Relaxed point defects in VCu3Se4 (P-43m)

Each is one defect in a periodic cell, named by the atoms that it adds and removes. Nearby atoms may have rearranged, and its site needn't be the most stable one. Unless it was free, the lattice is the bulk crystal's, which may come from another functional.

One Se vacancy (Cu18Se23V6, charge +1, atomic moments summing to 0.9 μB), relaxed in r2SCAN:
47
Lattice="-5.5832 -5.5832 5.5832 -5.5832 5.5832 5.5832 -5.5832 0 -11.1663" pbc="T T T"
Cu -5.833 -0.245 -8.208
Se -9.785 -1.369 -6.935
Se -6.946 1.373 -6.941
V -11.133 0.004 -5.556
Cu -8.352 -0.002 -5.569
V -5.562 0.032 -5.557
Cu -11.128 2.748 -5.543
Se -12.514 -1.366 -4.212
Se -6.915 -1.323 -4.197
Se -9.768 1.346 -4.191
Se -4.204 1.389 -4.223
Cu -11.147 -0.002 -2.774
Cu -5.549 0.03 -2.769
Se -12.514 1.374 -1.367
Se -9.791 4.243 -1.356
Se -9.779 -1.326 -1.336
Se -4.219 -1.345 -1.339
Se -6.933 1.362 -1.342
Cu -13.768 -0.269 -0.276
Cu -8.356 -5.55 0
Cu -11.155 -2.765 -0.009
Cu -5.577 -2.783 0.012
V -11.134 0.034 0.022
Cu -8.357 0.024 0.039
V -5.582 0.01 0.022
Cu -2.831 0.023 0.028
Cu -11.169 2.822 0.01
Cu -5.575 2.802 0.006
Se -6.932 -1.353 1.378
Se -12.51 -1.344 1.373
Se -9.795 1.395 1.375
Se -4.228 1.377 1.386
Se -6.936 4.244 1.354
Cu -11.14 0.024 2.801
Cu -5.575 -0.009 2.809
Se -6.988 -4.273 4.175
Se -9.798 -1.355 4.222
Se -12.508 1.374 4.223
Se -4.263 4.182 4.183
Se -6.911 1.355 4.25
Cu -5.825 -2.648 5.334
V -5.661 5.507 5.508
V -11.152 0.01 5.577
Cu -8.36 -0.011 5.574
Se -9.778 1.367 6.93
Se -6.98 4.183 6.907
Cu -11.142 0.015 8.33

One V vacancy (Cu18Se24V5, charge -5), relaxed in r2SCAN:
47
Lattice="-5.5832 -5.5832 5.5832 -5.5832 5.5832 5.5832 -5.5832 0 -11.1663" pbc="T T T"
Cu -5.581 -0.012 -9.132
Se -6.846 1.259 -6.992
Se -9.838 -1.375 -6.903
Cu -8.371 0.039 -5.58
V -5.579 -0.01 -5.548
Se -9.86 1.435 -4.288
Se -6.948 -1.372 -4.204
Se -4.209 1.343 -4.195
Se -9.593 -3.973 -4.024
Se -12.768 3.962 -3.979
Cu -11.167 0.037 -2.811
Cu -5.555 -0.051 -2.748
Se -9.809 -1.37 -1.38
Se -6.961 1.359 -1.37
Se -9.895 4.296 -1.425
Se -12.578 1.271 -1.289
Se -4.143 -1.287 -1.247
Cu -11.195 -2.806 0.009
Cu -5.554 -2.804 -0.009
Cu -14.691 -0.006 -0.021
V -11.153 -0.008 -0.006
Cu -8.382 -0.014 -0.002
V -5.61 -0.007 0.008
Cu -1.963 -0.002 0.001
Cu -11.164 2.782 -0.036
Cu -5.585 2.779 0.034
Cu -8.378 5.517 -0.001
Se -12.613 -1.294 1.25
Se -4.175 1.267 1.28
Se -6.949 -1.37 1.379
Se -9.797 1.357 1.37
Se -6.863 4.286 1.416
Cu -11.2 -0.052 2.751
Cu -5.583 0.04 2.805
Se -7.132 -3.971 4
Se -3.971 3.96 3.968
Se -9.804 -1.371 4.204
Se -12.543 1.343 4.199
Se -6.885 1.437 4.283
Cu -5.571 -3.13 5.572
V -11.174 -0.011 5.552
Cu -8.372 0.034 5.574
V -5.583 0.004 5.582
Cu -5.577 3.452 5.578
Se -6.906 -1.384 6.895
Se -9.894 1.257 6.986
Cu -11.16 -0.026 9.082

One V vacancy (Cu18Se24V5, charge -4, atomic moments summing to 0.9 μB), loosely relaxed in r2SCAN:
47
Lattice="-5.5832 -5.5832 5.5832 -5.5832 5.5832 5.5832 -5.5832 0 -11.1663" pbc="T T T"
Cu -5.53 -0.088 -8.951
Se -6.9 1.3 -6.981
Se -9.823 -1.402 -6.916
Cu -11.145 -3.087 -5.59
V -11.166 -0.038 -5.582
Cu -8.376 0.017 -5.581
V -5.587 -0.006 -5.597
Se -9.862 1.396 -4.282
Se -6.931 -1.37 -4.234
Se -4.225 1.342 -4.228
Se -9.617 -4.001 -4.009
Se -12.741 3.948 -3.973
Cu -11.179 0.017 -2.806
Cu -5.555 -0.038 -2.762
Se -9.858 4.278 -1.451
Se -9.807 -1.358 -1.37
Se -6.943 1.374 -1.359
Se -4.162 -1.289 -1.264
Se -12.597 1.256 -1.303
Cu -14.743 0.035 -0.072
Cu -11.182 2.782 -0.094
Cu -11.203 -2.794 0.002
Cu -5.559 -2.788 -0.003
V -11.164 -0.004 -0.008
Cu -8.38 0.007 0.003
V -5.597 -0.002 0.01
Cu -8.38 5.545 -0.019
Cu -1.883 0.068 0.101
Cu -5.571 2.786 0.072
Se -12.599 -1.293 1.268
Se -4.151 1.258 1.283
Se -6.947 -1.351 1.38
Se -9.817 1.379 1.354
Se -6.905 4.279 1.427
Cu -11.196 -0.037 2.76
Cu -5.559 0.033 2.804
Se -7.118 -3.987 4.008
Se -4.004 3.97 3.96
Se -9.816 -1.357 4.231
Se -12.525 1.349 4.218
Se -6.878 1.41 4.284
V -11.168 0.001 5.594
Cu -8.37 0.031 5.583
Cu -5.601 3.393 5.551
Se -6.922 -1.405 6.908
Se -9.853 1.308 6.977
Cu -11.201 -0.055 8.909

One interstitial Se atom (Cu18Se25V6, charge -2), relaxed in r2SCAN:
49
Lattice="-5.5832 -5.5832 5.5832 -5.5832 5.5832 5.5832 -5.5832 0 -11.1663" pbc="T T T"
Cu -5.67 -0.064 -8.438
Se -6.905 1.485 -7.045
Se -9.783 -1.386 -6.925
Cu -8.343 0.128 -5.7
V -5.463 0.167 -5.717
V -11.135 -0.04 -5.562
Se -9.964 -4.346 -4.365
Se -6.818 -1.13 -4.364
Se -12.464 -1.388 -4.181
Se -9.798 1.353 -4.226
Se -8.35 -2.76 -2.808
Cu -5.48 0.125 -2.834
Cu -11.242 0.119 -2.744
Se -9.741 4.274 -1.45
Se -4.287 -1.399 -1.399
Se -6.959 1.336 -1.369
Se -12.615 1.476 -1.32
Se -9.932 -1.154 -1.224
Cu -2.85 -0.071 -0.058
Cu -14.021 -0.049 -0.069
Cu -11.115 2.905 -0.055
V -5.623 -0.047 -0.022
Cu -5.574 2.719 -0.009
Cu -5.522 -2.848 0.086
Cu -11.227 -2.679 0.058
Cu -8.416 0.113 0.11
V -11.289 0.167 0.126
Cu -8.314 5.513 0.052
Se -9.704 -4.113 1.304
Se -6.974 -1.386 1.347
Se -4.234 1.278 1.344
Se -12.601 -1.295 1.439
Se -6.932 4.116 1.403
Se -9.843 1.48 1.454
Cu -5.584 -0.079 2.789
Cu -11.067 -0.07 2.852
Se -7.026 -4.282 4.132
Se -6.94 1.277 4.224
Se -4.236 4.117 4.18
Se -9.71 -1.454 4.253
Se -12.378 1.219 4.353
Cu -5.674 -2.838 5.487
V -5.701 5.453 5.48
Cu -8.32 -0.058 5.635
Cu -5.609 2.722 5.576
V -11.053 -0.131 5.685
Se -7.032 4.13 6.919
Se -9.733 1.309 7.027
Cu -11.168 -0.064 8.374

One interstitial Se atom (Cu18Se25V6, charge -1, atomic moments summing to 0.9 μB), loosely relaxed in r2SCAN:
49
Lattice="-5.5832 -5.5832 5.5832 -5.5832 5.5832 5.5832 -5.5832 0 -11.1663" pbc="T T T"
Cu -5.622 -0.141 -8.344
Se -6.893 1.42 -7.078
Se -9.835 -1.378 -6.875
Cu -8.575 0.33 -5.85
Cu -11.184 -2.831 -5.496
V -5.617 0.01 -5.543
Se -10.011 1.475 -4.305
Se -9.857 -4.351 -4.195
Se -7.366 -0.301 -3.866
Se -7.107 -2.581 -3.81
Cu -11.163 -0.01 -2.805
Cu -5.391 0.369 -2.65
Se -9.781 -1.396 -1.425
Se -4.282 -1.33 -1.396
Se -12.502 1.293 -1.346
Se -9.838 4.094 -1.328
Se -6.909 1.461 -1.162
Cu -11.144 -2.809 -0.063
Cu -5.59 -2.852 -0.047
Cu -13.976 -0.063 -0.016
V -11.145 -0.08 -0.022
Cu -8.36 -0.082 -0.03
Cu -2.819 -0.042 -0.023
Cu -8.399 5.435 0.029
V -5.588 -0.025 0.064
Cu -11.131 2.734 0.073
Cu -5.52 2.767 0.244
Se -9.682 -4.154 1.277
Se -12.513 -1.431 1.331
Se -6.95 -1.442 1.343
Se -9.763 1.213 1.364
Se -4.185 1.246 1.473
Se -6.964 4.196 1.484
Cu -11.13 -0.135 2.809
Cu -5.629 -0.111 2.816
Se -7.066 1.262 4.146
Se -4.277 4.203 4.206
Se -6.973 -4.211 4.267
Se -9.829 -1.459 4.305
Se -12.529 1.202 4.27
Cu -5.781 2.789 5.441
Cu -8.428 -0.051 5.603
V -5.686 -0.016 5.578
V -5.642 5.53 5.594
V -11.188 -0.081 5.656
Se -7.02 4.172 6.931
Se -6.981 -1.376 6.98
Se -9.817 1.344 6.952
Cu -11.198 0.041 8.408

One interstitial Cu atom (Cu19Se24V6, charge +1), relaxed in r2SCAN:
49
Lattice="-5.5832 -5.5832 5.5832 -5.5832 5.5832 5.5832 -5.5832 0 -11.1663" pbc="T T T"
Cu -5.582 -0.026 -8.363
Se -6.95 1.316 -6.931
V -11.151 -5.569 -5.576
Cu -11.133 -2.776 -5.58
Cu -8.381 -0.033 -5.576
V -5.598 -0.037 -5.568
Cu -11.134 2.801 -5.583
Se -9.796 -4.192 -4.163
Se -6.982 -1.384 -4.166
Se -9.795 1.347 -4.226
Se -4.234 1.322 -4.223
Cu -11.137 -0.041 -2.814
Cu -5.564 -0.024 -2.772
Se -6.995 -4.18 -1.368
Se -9.805 -1.394 -1.378
Se -15.381 -1.32 -1.357
Se -12.507 1.323 -1.404
Se -6.928 1.356 -1.365
Se -4.188 -1.344 -1.346
Se -9.839 4.187 -1.338
Cu -11.153 -2.831 -0.023
Cu -5.564 -2.772 -0.015
Cu -13.933 0.017 0.017
V -11.163 -0.034 -0.015
Cu -8.356 -0.044 -0.049
V -5.568 0.011 0.007
Cu -2.785 0.038 0.008
Cu -11.191 2.737 0.023
Cu -5.571 2.808 -0.007
Cu -8.394 5.565 -0.015
Se -12.521 -1.41 1.339
Se -9.766 1.31 1.333
Se -6.934 4.247 1.347
Se -6.926 -1.352 1.357
Se -4.221 1.382 1.363
Cu -12.877 1.688 1.707
Cu -11.199 0.011 2.76
Cu -5.589 0.024 2.786
Se -6.918 -4.204 4.244
Se -9.824 -1.317 4.208
Se -4.229 -1.346 4.205
Se -6.932 1.384 4.225
V -11.175 0.02 5.569
Cu -8.375 0.023 5.569
V -5.587 0.007 5.573
Se -6.949 -1.357 6.921
Se -9.814 1.368 6.922
Se -6.928 4.237 6.925
Cu -11.173 0.027 8.368

One interstitial V atom (Cu18Se24V7, charge +5), relaxed in r2SCAN:
49
Lattice="-5.5832 -5.5832 5.5832 -5.5832 5.5832 5.5832 -5.5832 0 -11.1663" pbc="T T T"
Cu -5.626 -0.075 -8.342
Se -9.751 -1.413 -6.991
Se -6.936 1.354 -6.937
V -8.376 -2.795 -5.581
V -11.176 0.002 -5.552
Cu -8.368 -0.015 -5.584
V -5.565 0.007 -5.61
Cu -11.115 2.792 -5.606
Cu -2.779 -0.004 -5.545
Se -9.783 -4.176 -4.186
Se -6.991 -1.416 -4.18
Se -9.801 1.349 -4.229
Se -4.256 1.329 -4.234
Cu -11.107 -0.072 -2.82
Cu -5.568 0.039 -2.749
Se -4.218 -1.352 -1.37
Se -12.568 1.405 -1.414
Se -9.834 -1.35 -1.302
Se -6.951 1.36 -1.345
Se -9.786 4.232 -1.342
Cu -11.213 -2.787 0.035
Cu -5.573 -2.783 -0.002
Cu -13.957 0.019 0
V -11.174 -0.001 0.044
Cu -8.369 0.008 0.02
V -5.579 -0.004 0
Cu -2.796 0.012 -0.022
Cu -11.162 2.786 -0.006
Cu -5.575 2.793 0.004
Se -4.211 1.359 1.348
Se -6.937 -1.358 1.364
Se -12.545 -1.329 1.376
Se -9.816 1.333 1.372
Se -6.923 4.222 1.372
Cu -5.604 0.04 2.746
Cu -11.181 0.017 2.823
Se -6.94 -4.25 4.191
Se -9.817 -1.36 4.212
Se -6.905 1.324 4.244
Se -12.543 1.359 4.252
Cu -5.597 -2.797 5.556
V -11.163 -0.005 5.583
Cu -8.379 -0.019 5.561
Se -6.945 -1.362 6.929
Se -9.78 1.361 6.911
Se -6.916 4.236 6.884
Cu -11.143 0.016 8.335
Se -9.793 -1.335 9.79
V -11.172 -0.004 11.111

One interstitial V atom (Cu18Se24V7, charge +3), relaxed in r2SCAN:
49
Lattice="-5.5832 -5.5832 5.5832 -5.5832 5.5832 5.5832 -5.5832 0 -11.1663" pbc="T T T"
Se -6.936 -1.314 -9.799
Cu -5.574 0.035 -8.387
Se -6.957 1.338 -6.916
Cu -11.123 -2.77 -5.575
V -11.171 0.013 -5.571
Cu -8.385 -0.034 -5.565
V -5.585 -0.012 -5.587
Cu -11.161 2.798 -5.538
Se -9.721 -4.19 -4.206
Se -6.959 -1.432 -4.209
Se -4.247 1.328 -4.219
Se -9.795 1.352 -4.193
Cu -11.153 -0.034 -2.806
Cu -5.599 -0.041 -2.777
Se -9.807 -1.413 -1.387
Se -6.96 1.356 -1.363
Se -9.785 4.268 -1.402
Se -4.201 -1.327 -1.339
Se -12.567 1.382 -1.295
Cu -14.02 -0.089 -0.093
Cu -11.071 2.827 -0.088
Cu -8.371 -5.554 -0.039
Cu -11.173 -2.826 0.004
Cu -5.58 -2.766 -0.031
V -11.136 -0.071 -0.045
Cu -8.363 -0.051 -0.049
V -5.589 0.016 0.019
Cu -2.801 0.046 0.025
Cu -5.628 2.796 0.034
Se -6.95 -1.356 1.365
Se -12.584 -1.296 1.408
V -12.566 1.386 1.401
Se -9.868 1.358 1.39
Se -4.25 1.38 1.381
Se -6.959 4.29 1.363
Cu -5.614 0.023 2.805
Cu -11.082 -0.098 2.858
Se -4.233 -1.331 4.214
Se -12.533 1.396 4.154
Se -4.293 4.208 4.184
Se -6.933 -4.188 4.268
Se -9.782 -1.39 4.3
Se -6.944 1.387 4.257
V -5.594 -5.575 5.577
V -11.158 0.013 5.598
Cu -8.38 0.038 5.6
Se -6.95 -1.36 6.94
Se -9.83 1.394 6.93
Cu -11.19 0.073 8.375

One interstitial V atom (Cu18Se24V7, charge +4, atomic moments summing to 1 μB), loosely relaxed in r2SCAN:
49
Lattice="-5.5832 -5.5832 5.5832 -5.5832 5.5832 5.5832 -5.5832 0 -11.1663" pbc="T T T"
Cu -5.643 -0.112 -8.336
Se -6.944 1.344 -6.949
V -8.378 -2.791 -5.584
V -11.181 0.012 -5.554
Cu -8.368 -0.011 -5.586
V -5.561 0.014 -5.61
Cu -11.106 2.786 -5.598
Se -9.812 -4.222 -4.179
Se -6.946 -1.378 -4.169
Se -9.792 1.342 -4.22
Se -4.247 1.352 -4.247
Cu -11.098 -0.095 -2.826
Cu -5.536 0.064 -2.745
Se -4.213 -1.355 -1.37
Se -12.538 1.361 -1.414
Se -6.949 1.37 -1.353
Se -9.823 -1.364 -1.299
Se -9.781 4.226 -1.333
Cu -8.354 -5.579 0.037
Cu -11.222 -2.791 0.023
Cu -5.572 -2.783 -0.003
Cu -13.955 -0.008 0.006
V -11.159 -0.013 0.05
Cu -8.36 0.011 0.011
V -5.581 -0.003 -0.002
Cu -2.805 0.014 -0.016
Cu -11.158 2.782 -0.005
Cu -5.577 2.797 0.004
Se -6.947 -1.363 1.357
Se -12.531 -1.337 1.389
Se -9.809 1.34 1.367
Se -4.213 1.368 1.352
Se -6.927 4.226 1.376
Cu -5.641 0.06 2.73
Cu -11.17 0.024 2.828
Se -6.944 -4.247 4.198
Se -9.81 -1.358 4.214
Se -4.217 -1.373 4.159
Se -12.542 1.369 4.248
Se -6.916 1.346 4.251
V -5.601 5.565 5.526
Cu -5.6 -2.8 5.558
V -11.161 0.003 5.586
Cu -8.386 -0.009 5.564
Se -6.95 -1.364 6.922
Se -9.779 1.372 6.92
Se -6.931 4.216 6.877
Cu -11.145 0.021 8.339
Se -9.798 -1.342 9.785

One interstitial V atom (Cu18Se24V7, charge +2, atomic moments summing to 2.6 μB), relaxed in r2SCAN:
49
Lattice="-5.5832 -5.5832 5.5832 -5.5832 5.5832 5.5832 -5.5832 0 -11.1663" pbc="T T T"
Cu -5.594 0.017 -8.389
Se -6.96 1.343 -6.932
Cu -11.14 -2.776 -5.59
Cu -8.383 -0.02 -5.584
V -5.579 -0.006 -5.597
Cu -11.173 2.789 -5.547
Se -9.784 -4.203 -4.211
Se -12.524 -1.365 -4.219
Se -6.959 -1.381 -4.205
Se -4.234 1.339 -4.225
Se -9.794 1.355 -4.21
Cu -11.141 -0.03 -2.811
Cu -5.573 -0.017 -2.783
Se -9.812 -1.383 -1.36
Se -6.947 1.356 -1.369
Se -9.785 4.277 -1.404
Se -4.196 -1.33 -1.345
Se -12.535 1.36 -1.341
Cu -14.003 -0.093 -0.1
Cu -11.071 2.825 -0.097
Cu -8.368 -5.559 -0.03
Cu -11.169 -2.827 -0.008
Cu -5.553 -2.77 -0.01
V -11.143 -0.046 -0.029
Cu -8.347 -0.034 -0.032
V -5.58 0.011 0.012
Cu -2.801 0.044 0.021
Cu -5.622 2.786 0.035
Se -6.937 -1.36 1.364
Se -12.548 -1.334 1.38
Se -1.366 -1.331 1.36
Se -9.824 1.347 1.362
Se -4.245 1.375 1.38
Se -6.969 4.263 1.356
V -12.713 1.542 1.55
Cu -11.067 -0.099 2.846
Cu -5.611 0.02 2.8
Se -4.237 -1.338 4.209
Se -12.525 1.397 4.2
Se -4.296 4.201 4.181
Se -6.942 -4.197 4.251
Se -9.776 -1.391 4.309
Se -6.953 1.373 4.25
V -11.154 -0.002 5.598
Cu -8.372 0.028 5.621
V -5.589 0.007 5.589
V -5.596 5.578 5.568
Se -9.827 1.374 6.949
Cu -11.21 0.036 8.37

Se in place of one Cu atom (Cu17Se25V6, charge +1), loosely relaxed in r2SCAN:
48
Lattice="-5.5832 -5.5832 5.5832 -5.5832 5.5832 5.5832 -5.5832 0 -11.1663" pbc="T T T"
Cu -5.791 -0.095 -8.302
Se -9.81 -1.356 -6.922
Se -7.002 1.33 -6.814
V -5.56 -0.047 -5.56
Cu -8.388 -0.066 -5.472
Se -6.881 -1.434 -4.202
Se -4.162 1.285 -4.238
Se -9.826 1.385 -4.232
Se -10.546 -3.752 -3.844
Cu -5.516 -0.068 -2.797
Cu -11.135 -0.029 -2.812
Se -9.71 -1.377 -1.394
Se -4.163 -1.404 -1.364
Se -6.864 1.324 -1.403
Se -9.835 4.217 -1.418
Se -12.44 1.284 -1.305
Cu -11.064 -2.838 -0.018
Cu -5.558 -2.826 -0.025
V -16.659 -0.011 -0.04
V -11.019 -0.04 -0.007
Cu -8.271 -0.025 -0.041
V -5.516 -0.03 -0.027
Cu -2.739 -0.012 -0.033
Cu -11.094 2.742 -0.01
Cu -5.532 2.76 -0.036
Se -14.449 0.634 0.763
Se -12.345 -1.386 1.334
Se -6.879 -1.377 1.338
Se -9.674 1.339 1.333
Se -4.166 1.341 1.329
Se -6.945 4.185 1.275
Cu -11.056 -0.002 2.76
Cu -5.536 -0.006 2.759
Se -6.944 -4.294 4.13
Se -6.918 1.372 4.149
Se -4.238 4.163 4.115
Se -9.759 -1.375 4.204
Se -12.478 1.329 4.158
Cu -5.832 -2.676 5.399
Cu -13.939 -0.029 5.491
V -11.151 -0.031 5.548
Cu -8.399 0.081 5.494
Cu -5.561 2.799 5.485
V -5.599 0.042 5.554
Se -7.033 -1.246 6.904
Se -9.821 1.328 6.935
Se -6.923 4.174 6.857
Cu -11.19 -0.089 8.325

Se in place of one V atom (Cu18Se25V5, charge +1, atomic moments summing to 1.6 μB), relaxed in r2SCAN:
48
Lattice="-5.5832 -5.5832 5.5832 -5.5832 5.5832 5.5832 -5.5832 0 -11.1663" pbc="T T T"
Se -6.943 -1.316 -9.676
Cu -5.526 0.133 -8.441
Se -9.808 -1.44 -6.903
Se -6.961 1.342 -6.927
Cu -8.364 -0.056 -5.599
V -5.588 0.005 -5.577
V -11.146 -0.078 -5.545
Cu -11.04 2.652 -5.515
Cu -11.103 -2.896 -5.447
Se -6.918 -1.379 -4.234
Se -9.748 1.254 -4.169
Se -4.234 1.364 -4.219
Se -9.672 -4.179 -4.147
Cu -11.189 -0.043 -2.775
Cu -5.632 0.044 -2.789
Se -15.223 -1.38 -1.372
Se -9.811 -1.38 -1.354
Se -12.518 1.356 -1.362
Se -9.803 4.293 -1.387
Se -4.283 -1.283 -1.329
Se -6.984 1.391 -1.344
Cu -8.373 -5.512 -0.034
Cu -11.186 -2.789 0.006
Cu -5.601 -2.757 0.017
V -11.165 -0.003 -0.009
Cu -8.404 -0.001 -0.017
V -5.651 0.042 0.035
Cu -14.004 0.079 0.036
Cu -11.126 2.804 -0.044
Cu -5.573 2.827 -0.024
Cu -2.918 0.098 0.088
Se -12.539 -1.336 1.336
Se -9.801 1.365 1.337
Se -6.924 4.289 1.301
Se -6.989 -1.346 1.372
Se -4.303 1.403 1.424
Cu -5.575 -0.073 2.816
Cu -11.174 0.019 2.762
Se -9.802 -1.333 4.184
Se -12.513 1.402 4.191
Se -6.924 -4.121 4.267
Se -6.893 1.296 4.266
Se -6.522 4.603 4.655
V -11.146 0.048 5.531
Cu -8.369 -0.036 5.583
Se -9.755 1.405 6.884
Se -6.961 -1.396 6.959
Cu -11.055 0.039 8.266

Se in place of one V atom (Cu18Se25V5, charge -1), loosely relaxed in r2SCAN:
48
Lattice="-5.5832 -5.5832 5.5832 -5.5832 5.5832 5.5832 -5.5832 0 -11.1663" pbc="T T T"
Cu -5.57 0.004 -8.541
Se -6.919 1.334 -6.973
Cu -8.372 0.016 -5.587
V -5.582 -0.002 -5.596
Se -6.934 -1.349 -4.228
Se -9.823 1.39 -4.25
Se -4.224 1.357 -4.237
Se -9.6 -4.006 -4.02
Cu -11.162 0.015 -2.802
Cu -5.555 -0.009 -2.785
Se -15.179 -1.554 -1.56
Se -9.814 -1.348 -1.362
Se -6.932 1.352 -1.359
Se -9.825 4.24 -1.385
Se -4.195 -1.347 -1.332
Se -12.544 1.339 -1.347
Cu -11.18 -2.794 -0.012
Cu -5.569 -2.795 0.01
Cu -14.107 0.016 0.009
V -11.181 -0.002 -0.001
Cu -8.376 0.005 -0.001
V -5.572 -0.002 0.002
Cu -2.639 0.015 -0.009
Cu -11.168 2.789 -0.018
Cu -5.582 2.789 0.019
Cu -8.376 5.565 -0.001
Se -12.556 -1.349 1.332
Se -4.203 1.339 1.345
Se -6.936 -1.349 1.361
Se -9.819 1.353 1.359
Se -6.928 4.238 1.384
Se -1.565 -1.554 1.553
Cu -11.196 -0.009 2.784
Cu -5.585 0.015 2.8
Se -7.153 -4.006 4.017
Se -9.819 -1.348 4.227
Se -12.527 1.356 4.237
Se -6.926 1.39 4.245
Se -4.249 -1.369 4.25
Cu -5.587 -2.947 5.586
V -11.171 -0.002 5.598
Cu -8.378 0.015 5.581
V -5.586 0.01 5.583
Cu -5.581 2.969 5.579
Se -6.923 -1.369 6.919
Se -9.83 1.332 6.968
Cu -11.181 0.004 8.536
Se -11.163 0.003 11.158

Se in place of one V atom (Cu18Se25V5, charge -3), relaxed in r2SCAN:
48
Lattice="-5.5832 -5.5832 5.5832 -5.5832 5.5832 5.5832 -5.5832 0 -11.1663" pbc="T T T"
Se -7.102 -1.511 -9.637
Cu -5.598 -0.031 -8.5
Se -9.569 3.911 -7.145
Se -6.921 1.304 -6.953
V -11.178 0.024 -5.57
V -5.603 -0.02 -5.561
Cu -11.169 3.023 -5.56
Cu -8.398 0.037 -5.547
Se -6.971 -1.365 -4.201
Se -4.229 1.332 -4.196
Se -9.853 1.418 -4.232
Se -9.6 -4.053 -3.919
Cu -11.155 0.019 -2.788
Cu -5.577 -0.048 -2.755
Se -9.829 -1.373 -1.357
Se -6.963 1.342 -1.362
Se -9.867 4.228 -1.376
Se -4.212 -1.36 -1.287
Se -12.524 1.324 -1.326
Cu -11.185 -2.828 0.002
Cu -5.62 -2.809 0.016
V -11.178 -0.023 0.017
Cu -8.403 -0.01 0.002
V -5.612 -0.018 0.02
Cu -2.686 -0.036 0.041
Cu -11.184 2.778 0.014
Cu -5.574 2.76 0.008
Cu -8.409 5.54 0.008
Cu -13.978 -0.061 0.057
Se -4.22 1.302 1.344
Se -12.528 -1.392 1.374
Se -6.976 -1.362 1.387
Se -9.818 1.344 1.379
Se -6.962 4.182 1.352
Cu -11.181 -0.021 2.8
Cu -5.628 0.031 2.815
Se -7.269 -4.058 4.032
Se -9.804 -1.367 4.229
Se -4.243 -1.32 4.24
Se -12.556 1.324 4.234
Se -6.924 1.428 4.277
Se -5.031 -4.971 4.988
Cu -5.618 -2.756 5.611
V -11.185 -0.027 5.589
Cu -8.373 0.02 5.566
Se -9.837 1.327 6.926
Se -6.959 -1.34 6.959
Cu -11.174 -0.092 8.356

Se in place of one V atom (Cu18Se25V5, charge -5), loosely relaxed in r2SCAN:
48
Lattice="-5.5832 -5.5832 5.5832 -5.5832 5.5832 5.5832 -5.5832 0 -11.1663" pbc="T T T"
Cu -6.063 -0.351 -8.289
Se -7.023 1.305 -6.875
V -5.585 -0.015 -5.594
Cu -8.429 -0.044 -5.506
Se -10.955 -4.505 -4.49
Se -4.179 1.338 -4.275
Se -9.864 1.441 -4.29
Se -6.895 -1.373 -4.202
Se -8.781 -3.894 -3.993
Cu -11.104 0.004 -2.838
Cu -5.515 -0.012 -2.796
Se -9.865 4.225 -1.452
Se -9.749 -1.409 -1.439
Se -12.483 1.282 -1.376
Se -6.924 1.346 -1.402
Se -4.184 -1.363 -1.334
Cu -11.129 -2.817 -0.059
Cu -2.475 -0.062 -0.063
Cu -14.08 -0.049 -0.09
Cu -8.34 -0.042 -0.053
Cu -8.365 5.503 -0.054
Cu -5.553 -2.824 0
V -11.102 -0.04 -0.046
V -5.571 -0.03 -0.017
Cu -11.128 2.763 -0.033
Cu -5.562 2.751 0.01
Se -12.512 -1.375 1.262
Se -9.752 1.326 1.341
Se -4.148 1.265 1.283
Se -6.932 -1.381 1.352
Se -6.922 4.191 1.364
Cu -11.144 -0.062 2.753
Cu -5.57 0.002 2.779
Se -7.349 -4.132 3.83
Se -9.778 -1.379 4.217
Se -12.491 1.314 4.22
Se -6.902 1.432 4.196
Se -4.312 -1.414 4.278
Cu -6.114 -2.701 5.277
Cu -8.408 0.105 5.524
V -11.159 -0.043 5.592
V -5.632 0.031 5.579
Cu -5.632 3.096 5.562
Se -7.032 -1.26 6.927
Se -9.877 1.294 6.996
Se -7.352 3.833 7.04
Cu -11.249 -0.029 8.589
Se -9.677 -1.495 9.631

Se in place of one V atom (Cu18Se25V5, charge -2, atomic moments summing to 0.8 μB), loosely relaxed in r2SCAN:
48
Lattice="-5.5832 -5.5832 5.5832 -5.5832 5.5832 5.5832 -5.5832 0 -11.1663" pbc="T T T"
Se -7.052 -1.458 -9.696
Cu -5.63 -0.043 -8.465
Se -6.941 1.318 -6.938
V -11.191 0.046 -5.555
V -5.605 -0.019 -5.57
Cu -11.231 -2.713 -5.513
Cu -8.401 0.036 -5.54
Cu -11.187 2.951 -5.548
Se -6.969 -1.367 -4.207
Se -12.564 -1.315 -4.184
Se -4.232 1.329 -4.203
Se -9.843 1.41 -4.211
Se -9.673 -4.108 -3.934
Cu -11.15 0.008 -2.776
Cu -5.582 -0.046 -2.765
Se -9.807 -1.375 -1.355
Se -6.951 1.334 -1.36
Se -9.859 4.22 -1.367
Se -4.219 -1.367 -1.307
Se -12.505 1.319 -1.309
Cu -11.172 -2.828 -0.007
Cu -5.626 -2.813 0
V -11.15 -0.029 0.024
Cu -8.38 -0.015 0.009
V -5.596 -0.022 0.019
Cu -11.169 2.776 0.03
Cu -5.57 2.757 0
Cu -8.412 5.557 -0.007
Cu -13.92 -0.076 0.072
Cu -2.704 -0.045 0.05
Se -6.98 4.174 1.323
Se -12.501 -1.405 1.385
Se -6.959 -1.368 1.387
Se -9.796 1.341 1.381
Se -4.229 1.315 1.358
Cu -11.17 -0.015 2.796
Cu -5.628 0.029 2.818
Se -7.246 -4.094 4.098
Se -4.06 3.948 4.061
Se -9.805 -1.374 4.221
Se -12.558 1.327 4.214
Se -4.263 -1.311 4.264
Se -6.947 1.413 4.265
Se -4.915 -4.865 4.885
V -11.195 -0.032 5.566
Cu -8.389 0.009 5.566
Se -9.856 1.32 6.913
Cu -11.223 -0.093 8.314
